Relaxed structures: amorphous SiO2/HfO2 with an oxide layer of 75% W and 25% La

Each slab has the added oxide between SiO2 below and HfO2 above. Learned potentials melted, quenched and relaxed it. DFT then relaxed only its middle, for up to 12 steps.

A slab (Hf24La2O117Si24W6), relaxed in r2SCAN:
173
Lattice="10.5 0 0 0 10.5 0 0 0 31" pbc="T T F"
O 9.397 2.346 5.437
O 8.346 4.826 5.444
O 0.727 4.237 5.47
Si 9.644 3.925 5.839
O 1.41 1.772 5.906
O 10.32 10.194 5.928
O 3.377 3.662 6.114
O 6.551 6.678 6.05
Si 10.37 1.303 6.223
Si 1.814 3.294 6.317
O 2.364 9.515 6.432
Si 7.235 5.285 6.56
O 6.019 4.172 6.705
O 4.699 8.564 6.656
Si 0.819 9.331 6.882
O 4.219 6.012 6.975
Si 5.361 7.169 7.042
Si 4.443 4.417 7.098
O 0.429 7.787 7.211
O 9.6 4.135 7.425
Si 3.451 9.07 7.56
O 9.992 1.498 7.804
O 1.483 3.366 7.915
O 7.773 5.666 8.07
O 2.749 7.837 8.398
O 0.869 9.965 8.382
Si 0.24 4.218 8.544
O 4.112 3.984 8.623
Si 1.226 7.245 8.559
O 5.928 7.349 8.57
O 4.053 10.207 8.563
O 0.948 5.666 8.655
Si 10.428 0.563 9.058
Si 7.305 6.744 9.198
O 8.461 7.843 9.374
O 9.879 3.826 9.864
O 0.549 7.878 9.877
O 9.413 10.124 9.903
Si 4.507 0.353 9.969
O 4.022 1.883 10.047
O 0.807 1.414 10.079
Si 3.712 3.451 10.069
O 6.095 0.407 10.329
Si 9.622 8.541 10.251
O 2.171 3.578 10.62
O 7.077 6.171 10.696
O 8.273 1.869 10.944
O 4.607 4.312 11.096
O 3.651 10.046 11.095
Si 9.166 3.206 11.204
Si 1.292 2.367 11.277
Si 7.008 1.012 11.572
O 9.578 8.316 11.834
O 8.243 4.254 11.981
O 10.486 2.863 12.1
Si 7.428 5.625 12.183
O 2.197 1.527 12.288
O 6.174 2.181 12.388
Si 3.035 0.162 12.453
Si 4.538 4.767 12.641
O 7.246 10.358 12.663
O 3.272 5.766 12.844
O 0.619 6.308 12.946
O 5.995 5.442 12.959
O 8.375 6.55 13.137
Si 9.818 7.341 13.104
O 2.165 9.588 13.226
O 4.306 0.648 13.354
Si 5.131 2.065 13.614
O 4.28 3.442 13.57
Si 1.982 6.049 13.789
O 10.19 8.278 14.363
La 6.345 9.861 14.672
O 2.282 7.246 14.863
O 2.029 4.859 14.963
Hf 1.378 9.151 14.962
O 5.623 1.704 15.101
O 9.992 5.141 15.362
O 0.476 0.437 15.558
O 4.613 5.425 15.597
O 8.32 10.428 15.679
O 6.449 7.676 15.755
O 8.362 2.516 15.875
O 3.439 9.72 15.905
O 7.434 4.902 16.023
W 9.481 1.064 16.397
W 6.11 6.049 16.362
W 9.283 4.104 16.507
W 2.704 5.706 16.517
O 0.06 2.814 16.811
La 4.006 1.993 16.983
O 1.307 8.773 17.02
O 3.653 7.226 17.126
O 3.148 4.286 17.448
O 1.252 6.231 17.432
O 9.32 7.685 17.577
W 3.461 9.071 17.665
O 9.338 0.604 18.095
O 5.674 1.42 18.075
O 5.917 5.933 18.11
O 2.751 0.296 18.177
O 9.281 4.869 18.151
O 5.092 9.357 18.218
W 0.342 7.867 18.303
O 2.522 8.542 19.246
O 0.004 9.206 19.541
O 0.27 6.687 19.831
Hf 5.712 0.606 19.873
O 7.584 1.696 19.94
O 3.837 1.822 19.94
O 7.339 4.418 20.037
O 4.008 6.553 20.049
O 7.552 6.963 19.994
O 0.522 1.304 20.145
Hf 9.02 5.528 20.076
Hf 2.397 0.261 20.244
Hf 5.783 5.837 20.239
Hf 9.123 0.335 20.263
O 7.219 9.742 20.319
O 4.296 9.848 20.761
O 2.089 3.946 21.188
O 9.469 4.021 21.29
Hf 7.407 2.953 21.437
Hf 3.641 7.975 21.356
Hf 0.552 2.784 21.53
Hf 3.792 3.017 21.532
O 5.378 4.251 21.465
Hf 0.435 8.025 21.513
Hf 7.604 8.218 21.545
O 1.917 9.351 21.608
O 9.311 9.36 21.722
O 5.748 1.647 21.83
O 9.162 6.77 21.949
O 5.716 7.191 21.884
O 2.264 1.508 22.017
O 9.11 1.577 21.961
O 2.061 6.854 22.032
O 3.911 2.747 23.609
O 7.411 2.749 23.61
O 0.405 2.751 23.611
O 0.404 8.002 23.623
O 3.91 7.999 23.621
O 7.412 8.001 23.622
O 0.412 0.223 23.809
O 3.912 0.22 23.806
O 7.413 0.221 23.809
O 0.413 5.476 23.817
O 3.913 5.474 23.813
O 7.415 5.474 23.814
Hf 2.162 1.336 24.092
Hf 5.664 1.335 24.092
Hf 9.162 1.339 24.095
Hf 2.163 6.588 24.106
Hf 5.665 6.587 24.106
Hf 9.162 6.592 24.109
Hf 0.413 4 25.198
Hf 3.913 3.998 25.195
Hf 7.414 3.998 25.197
Hf 0.412 9.255 25.205
Hf 3.913 9.254 25.201
Hf 7.413 9.253 25.204
O 2.162 2.706 25.563
O 5.663 2.705 25.564
O 9.161 2.706 25.57
O 2.166 5.146 25.629
O 5.663 5.145 25.628
O 9.164 5.147 25.63
O 2.16 7.959 25.576
O 5.662 7.958 25.578
O 9.16 7.959 25.584
O 2.164 10.401 25.623
O 5.662 10.401 25.624
O 9.163 10.402 25.626

A slab (Hf24La2O117Si24W6), relaxed in r2SCAN:
173
Lattice="10.5 0 0 0 10.5 0 0 0 31" pbc="T T F"
O 9.19 0.723 5.444
O 6.332 1.3 5.423
O 3.861 0.31 5.587
O 1.359 10.039 5.67
O 3.289 8.157 5.85
O 3.444 5.372 6.003
Si 7.74 1.018 6.197
Si 2.856 9.693 6.232
Si 10.483 0.13 6.315
Si 4.929 1.329 6.277
O 4.402 2.863 6.357
Si 3.821 6.833 6.629
O 5.456 6.79 6.646
O 7.414 4.981 6.916
O 1.947 3.514 7.002
Si 3.469 4.04 6.952
O 8.003 7.577 7.012
O 7.447 10.14 6.979
O 0.426 1.409 7.185
O 7.867 2.301 7.184
O 9.841 3.925 7.15
O 9.927 9.384 7.188
Si 6.879 6.454 7.341
Si 0.567 2.962 7.576
Si 8.284 3.799 7.612
Si 8.409 9.022 7.617
O 5.157 0.792 7.81
O 3.045 9.826 7.863
O 3.082 6.84 8.107
O 3.98 4.497 8.457
O 5.314 8.679 8.63
Si 4.472 10.071 8.636
O 6.716 6.516 8.96
O 0.556 2.949 9.194
O 8.104 3.951 9.204
O 8.279 9.181 9.209
Si 3.419 5.804 9.283
Si 5.706 7.506 9.733
O 4.365 0.253 10.114
O 5.771 2.628 10.111
O 2.109 5.547 10.146
O 4.5 6.56 10.228
O 3.01 2.506 10.299
Si 7.195 3.409 10.443
Si 4.441 1.81 10.62
Si 1.377 2.61 10.577
Si 7.954 8.86 10.753
O 6.475 8.216 10.941
O 0.891 1.174 11.178
O 8.155 2.402 11.274
O 6.82 4.676 11.384
O 8.985 7.835 11.419
O 7.939 10.29 11.441
O 1.135 3.811 11.674
Si 1.658 5.362 11.703
O 0.574 6.502 12.07
Si 8.2 1.126 12.264
O 4.596 1.704 12.26
O 3.868 8.406 12.415
O 0.421 9.247 12.392
Si 10.19 7.79 12.504
Si 0.53 0.386 12.583
O 2.938 5.616 12.664
Si 6.593 5.016 12.947
O 9.589 0.988 13.046
O 5.506 6.125 13.232
O 6.986 1.241 13.314
Si 5.621 2.077 13.476
W 3.81 7.087 13.56
O 1.647 0.675 13.674
O 6.053 3.635 13.68
O 8.018 5.34 13.655
O 9.565 7.485 13.987
La 3.534 10.229 14.116
O 2.421 7.649 14.471
O 4.927 1.66 14.84
O 4.9 8.045 14.875
O 10.473 5.074 15.089
W 9.062 5.995 15.099
O 3.574 5.089 15.617
La 6.307 3.198 16.305
O 7.92 5.026 16.286
O 7.156 9.478 16.311
O 9.834 10.408 16.273
O 7.783 1.597 16.351
O 3.998 10.101 16.447
O 9.117 7.174 16.644
Si 8.203 0.106 16.702
Hf 5.451 8.504 16.757
O 2.952 2.003 17.299
W 3.525 5.469 17.308
O 6.421 6.845 17.352
O 3.796 7.2 17.447
O 0.326 2.152 17.594
W 0.14 0.499 17.859
W 3.944 0.744 17.907
O 5.449 1.655 18.017
O 4.889 4.476 18.022
W 8.084 6.514 18.075
O 1.753 10.162 18.137
O 8.717 0.045 18.323
O 2.055 5.027 18.283
O 5.23 9.479 18.52
O 9.382 5.316 18.626
O 8.199 7.896 19.179
O 7.035 5.343 19.466
O 3.549 0.535 19.843
O 0.043 0.531 19.853
O 3.5 3.203 20.034
O 0.166 8.468 20.039
O 7.091 2.881 20.129
O 0.08 3.337 20.136
Hf 5.397 4.199 20.088
O 3.347 8.454 20.123
Hf 1.819 4.344 20.208
Hf 8.689 4.31 20.275
Hf 8.873 9.645 20.343
Hf 1.768 9.68 20.335
Hf 5.129 9.653 20.504
O 7.002 10.35 20.48
O 4.338 5.693 20.724
O 1.664 6.034 21.201
O 9.239 5.743 21.418
Hf 0.037 1.904 21.637
Hf 3.522 1.917 21.635
O 1.792 0.71 21.709
Hf 7.064 1.608 21.688
Hf 3.461 7.18 21.653
Hf 10.45 7.22 21.674
O 8.928 0.68 21.759
O 5.139 0.713 21.85
O 5.276 3.248 21.994
O 5.106 8.361 22.029
O 8.954 8.548 22.034
O 8.786 3.136 22.071
O 1.823 3.255 22.055
O 1.754 8.485 22.112
O 0.032 2.044 23.738
O 3.528 2.045 23.74
O 7.03 2.045 23.739
O 0.032 7.295 23.742
O 3.529 7.294 23.743
O 7.027 7.296 23.743
O 0.029 4.566 23.931
O 3.53 4.567 23.936
O 7.03 4.567 23.934
O 0.029 9.816 23.934
O 3.532 9.819 23.932
O 7.028 9.816 23.937
Hf 1.779 3.449 24.224
Hf 5.279 3.449 24.224
Hf 8.779 3.448 24.223
Hf 1.78 8.699 24.227
Hf 5.278 8.698 24.229
Hf 8.779 8.698 24.228
Hf 0.03 0.783 25.32
Hf 3.531 0.783 25.321
Hf 7.03 0.782 25.322
Hf 0.03 6.032 25.322
Hf 3.529 6.033 25.325
Hf 7.029 6.033 25.323
O 1.778 2.073 25.696
O 5.28 2.067 25.691
O 8.779 2.068 25.692
O 1.779 7.323 25.699
O 5.276 7.318 25.699
O 8.78 7.319 25.697
O 1.781 10.133 25.749
O 1.777 4.881 25.75
O 5.28 4.877 25.753
O 8.78 4.879 25.751
O 5.279 10.127 25.758
O 8.78 10.129 25.754

A slab (Hf24La2O117Si24W6), relaxed in r2SCAN:
173
Lattice="10.5 0 0 0 10.5 0 0 0 30" pbc="T T F"
O 3.067 4.83 5.004
O 5.625 4.54 5.124
O 4.667 7.1 5.072
O 2.52 8.545 5.199
O 5.421 1.825 5.384
O 1.335 2.779 5.413
Si 4.436 5.567 5.518
O 0.04 7.7 5.534
O 4.965 9.688 5.516
O 0.708 10.421 5.456
O 9.241 5.176 5.644
Si 4.02 8.399 5.808
O 3.071 0.876 5.905
O 7.597 3.036 5.883
Si 1.106 8.886 5.916
Si 1.522 1.25 6.019
Si 5.995 3.208 5.989
Si 2.011 4.146 6.046
Si 4.64 0.647 6.15
Si 10.241 6.297 6.311
O 1.077 5.396 6.5
Si 8.636 4.002 6.614
O 4.352 5.691 7.138
O 9.753 3.099 7.355
O 2.792 3.655 7.399
O 3.855 8.33 7.438
O 5.402 3.393 7.513
O 1.316 8.785 7.543
O 1.115 1.322 7.564
O 5.012 0.699 7.734
O 9.558 6.74 7.731
O 7.817 4.798 7.77
Si 4.153 4.334 7.998
Si 10.461 2.067 8.372
Si 2.661 8.774 8.46
Si 5.75 1.757 8.71
Si 8.626 5.834 8.699
O 7.232 1.991 8.913
O 9.689 0.854 9.19
O 2.897 10.239 9.269
O 7.697 6.984 9.367
O 0.667 2.956 9.5
O 4.028 4.412 9.557
O 4.538 1.944 9.739
O 2.569 7.727 9.701
O 9.48 5.029 9.788
O 5.247 6.582 10.004
Si 3.451 0.886 10.339
Si 6.581 7.384 10.444
O 6.18 8.927 10.642
Si 9.484 0.367 10.746
Si 4.521 5.352 10.757
Si 0.916 2.569 11.044
O 9.994 9.28 10.96
O 2.39 1.883 11.072
Si 2.82 7.483 11.303
Si 9.766 5.021 11.382
O 4.319 0.177 11.494
O 8.077 0.51 11.486
O 3.178 5.891 11.49
O 10.457 1.389 11.605
O 5.67 4.606 11.639
O 0.48 3.992 11.77
O 9.988 6.58 11.763
O 7.062 6.808 11.899
Si 5.172 9.367 11.883
Si 10.426 8.122 12.019
O 4.084 8.182 12.007
O 8.372 4.504 12.074
O 1.535 8.021 12.111
Si 6.98 5.267 12.373
O 5.976 9.637 13.228
La 7.342 0.8 13.532
O 9.791 8.545 13.478
O 4.046 3.907 13.89
O 6.697 5.18 13.959
O 6.343 2.633 14.817
W 5.37 4.121 14.925
O 9.601 4.576 14.973
O 3.914 1.016 15.31
W 9.666 8.825 15.33
O 8.65 10.242 15.344
O 5.114 6.266 15.434
O 0.68 6.947 15.442
O 8.167 7.46 15.368
O 0.83 9.515 15.455
W 0.165 5.317 16.085
W 6.775 6.486 16.095
O 1.634 4.274 16.286
O 7.202 4.834 16.52
O 4.709 3.916 16.681
Hf 1.701 8.295 16.931
O 3.304 9.417 16.931
W 4.018 0.646 16.976
O 9.945 8.367 17.21
O 5.762 0.913 17.273
O 9.821 5.724 17.618
O 2.519 6.533 17.58
O 6.417 7.235 17.633
O 3.005 2.034 17.663
Hf 3.053 4.492 17.722
O 9.23 2.238 18.051
La 6.709 2.921 18.135
O 1.324 8.572 18.921
Hf 9.927 7.39 19.093
O 1.926 3.785 19.161
O 8.414 0.053 19.343
O 3.978 0.227 19.276
O 7.376 5.007 19.308
O 4.255 5.52 19.282
O 4.546 8.061 19.486
O 0.798 0.953 19.591
O 8.013 7.744 19.582
W 9.426 1.55 19.654
O 4.692 2.919 19.682
Hf 6.207 6.821 19.735
Hf 2.773 7.095 19.747
Hf 2.849 1.842 19.809
O 0.89 6.166 19.758
O 7.756 2.438 20.25
O 10.01 3.166 20.652
O 9.964 8.512 20.824
Hf 1.002 4.506 20.937
Hf 4.541 9.611 20.895
Hf 1.02 9.782 20.949
Hf 4.3 4.342 21.016
Hf 8.13 4.305 20.997
Hf 7.919 9.409 21.008
O 6.235 8.221 21.237
O 2.637 8.511 21.166
O 6.251 0.22 21.39
O 2.74 0.506 21.449
O 2.662 3.172 21.402
O 6.153 5.405 21.417
O 9.64 5.556 21.444
O 2.792 5.754 21.404
O 9.664 0.456 21.487
O 0.962 4.477 23.094
O 4.46 4.476 23.095
O 7.959 4.476 23.093
O 0.961 9.727 23.092
O 4.46 9.726 23.093
O 7.961 9.727 23.09
O 0.962 1.754 23.287
O 4.462 1.754 23.287
O 7.961 1.753 23.286
O 0.962 7.004 23.287
O 4.461 7.002 23.29
O 7.962 7.003 23.286
Hf 2.711 0.641 23.577
Hf 6.211 0.64 23.576
Hf 9.712 0.641 23.575
Hf 2.71 5.89 23.579
Hf 6.211 5.889 23.578
Hf 9.712 5.89 23.578
Hf 0.962 3.225 24.676
Hf 4.462 3.225 24.678
Hf 7.961 3.225 24.677
Hf 0.962 8.477 24.677
Hf 4.462 8.476 24.677
Hf 7.962 8.476 24.674
O 9.711 4.519 25.05
O 6.212 9.771 25.05
O 9.71 9.77 25.047
O 2.712 2.078 25.101
O 6.211 2.08 25.101
O 9.711 2.078 25.1
O 2.709 4.52 25.053
O 6.211 4.521 25.052
O 2.711 7.329 25.102
O 6.213 7.331 25.1
O 9.712 7.329 25.102
O 2.709 9.771 25.05

A slab (Hf24La2O117Si24W6), relaxed in r2SCAN:
173
Lattice="10.5 0 0 0 10.5 0 0 0 30" pbc="T T F"
O 4.816 9.271 5.007
O 5.303 1.534 5.133
O 2.946 6.941 5.23
O 7.318 10.379 5.218
O 1.127 8.597 5.321
O 5.71 4.229 5.434
Si 5.718 0.02 5.581
O 1.994 0.681 5.651
O 5.503 6.865 5.715
Si 4.252 7.87 5.723
O 0.053 6.23 5.797
O 7.854 5.862 5.933
Si 1.434 7.113 5.916
O 9.991 10.393 5.924
Si 5.011 2.874 6.015
O 3.381 3.003 5.981
O 0.699 2.908 6.091
Si 1.025 9.971 6.149
Si 8.499 0.38 6.23
O 8.59 2.023 6.208
Si 6.28 5.552 6.221
Si 2.096 2.129 6.407
Si 9.253 5.872 6.765
Si 9.8 2.844 6.938
O 5.594 0.103 7.204
O 3.852 8.416 7.19
O 9.397 4.352 7.304
O 1.685 7.072 7.535
O 5.571 2.79 7.56
O 1.512 9.627 7.68
O 8.112 10.235 7.673
O 6.005 5.307 7.822
O 2.183 1.842 8.011
O 9.069 6.907 8.029
Si 2.499 8.381 8.071
O 10.091 1.973 8.274
Si 6.66 10.375 8.386
Si 5.738 3.947 8.699
Si 1.029 2.106 9.086
O 6.125 9.011 9.079
O 4.254 3.827 9.436
O 6.842 0.97 9.558
O 1.512 3.596 9.628
Si 9.087 6.998 9.648
O 2.912 8.345 9.595
O 6.824 3.86 9.9
O 10.339 7.956 10.121
O 0.969 0.957 10.217
O 9.486 5.526 10.214
Si 2.926 4.171 10.28
O 7.668 7.456 10.373
O 3.053 5.785 10.455
Si 6.349 8.438 10.569
Si 3.326 7.351 10.797
Si 7.399 0.729 11.075
O 4.934 7.702 11.083
O 9.015 0.617 11.161
Si 0.082 0.53 11.514
O 6.766 9.749 11.498
Si 6.877 3.707 11.557
Si 0.491 7.967 11.633
O 2.749 3.47 11.782
Si 9.605 5.279 11.814
O 2.093 7.644 11.847
O 7.027 2.087 11.874
O 0.369 9.534 12.083
O 5.548 4.245 12.238
O 0.292 4.278 12.248
O 8.191 4.539 12.18
O 10.079 6.79 12.4
O 0.58 1.679 12.584
Si 1.369 3.143 12.654
La 4.317 4.34 14.077
O 1.881 3.151 14.165
O 5.073 6.587 14.291
O 5.116 9.569 14.344
O 2.441 0.25 14.527
O 9.669 10.179 14.623
O 2.025 5.762 14.728
O 8.983 2.559 14.812
O 7.436 8.114 14.873
O 6.712 4.387 14.951
W 5.486 8.083 15.145
O 9.484 5.361 15.155
O 4.975 2.269 15.264
La 0.661 1.628 15.466
W 8.318 4.031 15.52
O 3.323 8.174 15.474
W 9.02 8.817 15.504
O 10.346 7.609 15.662
W 3.055 9.866 15.908
W 0.82 5.846 15.956
O 4.454 0.125 16.846
O 2.592 2.001 16.794
O 0.776 4.174 16.755
W 4.34 2.332 16.898
O 5.444 8.187 16.931
O 1.574 9.942 16.948
O 4.301 4.136 17.035
O 8.607 9.486 17.057
O 8.287 3.763 17.292
O 1.603 6.52 17.363
O 5.439 2.33 18.43
O 3.153 8.42 18.749
Hf 1.473 4.76 18.845
O 10.074 5.816 18.833
Hf 5.067 9.328 18.767
O 6.71 0.161 18.919
O 10.181 0.497 18.869
O 6.912 8.162 18.859
O 10.273 8.5 18.942
O 3.333 5.718 18.977
O 3.318 0.325 19.058
O 6.684 5.253 19.061
Hf 8.627 4.462 19.233
Hf 8.456 9.496 19.233
Hf 1.506 9.696 19.16
Hf 4.809 4.36 19.28
O 2.826 3.276 19.382
O 0.047 3.405 19.528
O 8.184 2.773 20.182
Hf 6.543 1.568 20.363
Hf 10.036 1.684 20.401
Hf 6.725 6.913 20.416
Hf 3.239 7.144 20.402
Hf 10.261 7.126 20.439
Hf 3.362 1.666 20.472
O 5.019 8.162 20.46
O 1.519 8.315 20.713
O 1.432 0.698 20.812
O 5.049 2.966 20.756
O 1.424 5.702 20.751
O 8.469 8.136 20.757
O 4.974 0.366 20.939
O 8.427 0.358 20.88
O 8.5 5.619 20.911
O 4.943 5.683 20.919
O 3.207 1.577 22.549
O 6.702 1.573 22.55
O 10.207 1.572 22.555
O 3.209 6.827 22.557
O 6.704 6.823 22.559
O 10.204 6.822 22.559
O 6.705 9.546 22.749
O 10.204 9.547 22.746
O 3.201 4.3 22.751
O 6.703 4.299 22.751
O 10.207 4.296 22.75
O 3.203 9.551 22.754
Hf 1.453 0.163 23.036
Hf 4.955 0.161 23.037
Hf 8.454 0.162 23.036
Hf 1.454 5.411 23.044
Hf 4.953 5.413 23.044
Hf 8.456 5.412 23.042
Hf 3.204 2.824 24.136
Hf 6.702 2.825 24.134
Hf 10.204 2.826 24.137
Hf 3.204 8.077 24.141
Hf 6.705 8.075 24.141
Hf 10.204 8.079 24.138
O 1.462 1.53 24.509
O 4.956 1.53 24.509
O 8.447 1.534 24.506
O 1.46 6.783 24.513
O 4.954 6.78 24.519
O 8.456 6.782 24.515
O 1.452 3.971 24.569
O 4.95 3.971 24.565
O 8.456 3.973 24.562
O 1.45 9.224 24.563
O 4.955 9.22 24.562
O 8.455 9.224 24.562

A slab (Hf24La2O117Si24W6), relaxed in r2SCAN:
173
Lattice="10.5 0 0 0 10.5 0 0 0 30" pbc="T T F"
O 3.835 1.949 5.039
O 5.42 7.312 5.038
O 4.566 9.791 5.121
O 7.179 9.641 5.199
O 4.214 4.76 5.286
O 2.009 0.063 5.472
O 0.617 8.298 5.529
O 9.753 10.49 5.531
O 2.869 7.014 5.577
Si 5.799 8.831 5.604
Si 3.579 0.453 5.682
O 0.619 5.64 5.665
Si 4.319 6.324 5.781
O 7.817 1.751 5.888
Si 3.627 3.347 5.885
Si 8.202 0.136 6.011
Si 0.658 9.84 6.027
O 2.006 3.444 6.062
Si 1.352 7.005 6.125
O 9.778 3.491 6.173
Si 0.667 4.243 6.495
Si 8.435 2.931 6.873
O 5.976 8.555 7.197
O 3.978 0.544 7.26
O 4.425 3.103 7.28
O 7.401 4.099 7.396
O 4.625 6.351 7.384
O 0.725 9.852 7.636
O 8.092 10.269 7.606
O 1.272 7.04 7.759
Si 4.677 1.736 8.119
O 0.771 4.534 8.094
O 8.822 2.155 8.24
Si 5.634 7.336 8.21
O 6.238 1.427 8.443
Si 7.788 0.97 8.654
O 6.863 6.361 8.659
Si 7.133 4.795 8.839
Si 1.255 5.864 8.912
Si 1.007 9.775 9.234
O 2.413 9.013 9.428
O 4.88 7.886 9.473
O 4.058 1.776 9.596
O 5.995 4.031 9.691
O 2.642 5.812 9.738
O 8.46 4.837 9.77
O 1.139 0.716 9.964
O 8.093 0.519 10.122
O 0.186 6.093 10.117
O 10.253 9.052 10.054
Si 3.793 8.778 10.263
O 4.579 10.082 10.651
Si 9.275 5.761 10.79
Si 4.508 1.203 11.12
Si 5.45 4.108 11.235
Si 3.18 6.183 11.253
O 8.742 7.231 11.288
Si 1.565 1.319 11.409
O 4.619 5.466 11.422
Si 9.489 8.684 11.432
O 1.22 2.876 11.471
O 3.345 7.782 11.469
Si 7.676 0.702 11.649
O 4.66 2.822 11.712
O 6.116 0.889 11.882
O 3.048 0.973 11.924
O 9.349 4.726 12.123
O 8.409 2.089 12.191
O 6.778 4.283 12.183
O 8.509 9.834 12.183
O 2.187 5.669 12.404
O 0.617 0.604 12.6
Si 8.158 3.646 12.619
O 0.127 8.549 12.641
La 1.08 4.092 13.218
W 0.188 9.89 13.951
O 8.363 3.611 14.247
O 2.277 2.385 14.512
O 3.123 7.644 14.633
O 9.576 0.745 14.756
O 1.678 9.912 14.908
O 9.782 8.715 15.07
O 6.995 6.467 15.229
O 4.168 10.486 15.285
Hf 8.795 2.269 15.575
W 3.382 1.65 15.674
W 3.527 8.778 15.826
O 4.654 2.76 15.948
O 10.463 3.226 16.205
O 5.044 8.121 16.538
W 6.531 6.715 16.828
O 10.188 5.921 16.862
O 2.478 1.525 17.228
O 2.079 4.928 17.22
O 5.044 5.572 17.161
La 10.186 8.398 17.178
O 2.337 8.665 17.198
O 7.903 1.888 17.259
O 7.63 8.137 17.432
W 0.34 4.426 17.493
O 7.596 5.403 17.66
Hf 3.664 5.09 18.416
O 9.512 4.234 18.836
O 4.086 3.135 18.895
O 8.975 10.211 18.942
O 1.238 3.322 18.991
O 0.899 7.401 19.029
O 3.652 7.043 19.088
O 3.708 10.412 19.134
Hf 7.708 1.434 19.16
O 6.439 10.337 19.184
O 1.174 10.426 19.166
Hf 2.565 1.625 19.343
O 6.408 6.791 19.297
O 6.956 3.534 19.401
O 8.861 6.855 19.359
Hf 2.491 8.717 19.431
Hf 7.681 8.659 19.526
W 7.725 5.275 19.609
O 9.257 1.808 20.417
O 4.113 5.067 20.506
Hf 10.323 10.471 20.618
Hf 5.179 3.297 20.653
Hf 0.018 3.511 20.661
Hf 4.938 6.948 20.735
Hf 10.427 6.979 20.714
Hf 5.043 10.423 20.69
O 3.929 1.692 20.943
O 9.186 8.738 20.937
O 8.986 5.028 20.991
O 3.892 8.693 20.984
O 6.48 1.617 21.054
O 1.229 1.74 21.088
O 1.074 5.238 21.123
O 6.51 5.263 21.145
O 6.413 8.642 21.139
O 1.226 8.685 21.162
O 0.055 3.433 22.804
O 5.301 3.449 22.803
O 0.059 6.936 22.805
O 5.304 6.939 22.803
O 0.052 10.442 22.798
O 5.303 10.437 22.796
O 2.58 3.443 23.002
O 7.829 3.443 22.997
O 2.583 6.94 22.998
O 7.834 6.937 22.992
O 2.58 10.442 22.991
O 7.826 10.438 23.002
Hf 1.464 1.691 23.285
Hf 6.717 1.691 23.284
Hf 1.467 5.191 23.29
Hf 6.713 5.191 23.288
Hf 1.467 8.691 23.282
Hf 6.716 8.686 23.284
Hf 4.051 3.442 24.388
Hf 9.301 3.438 24.386
Hf 4.052 6.941 24.388
Hf 9.3 6.937 24.385
Hf 4.05 10.441 24.379
Hf 9.303 10.438 24.384
O 0.094 1.686 24.758
O 2.903 1.689 24.81
O 5.343 1.692 24.751
O 8.154 1.692 24.811
O 0.093 5.186 24.76
O 2.903 5.194 24.819
O 5.344 5.194 24.762
O 8.152 5.191 24.814
O 0.094 8.693 24.752
O 2.903 8.695 24.809
O 5.344 8.691 24.755
O 8.154 8.684 24.811
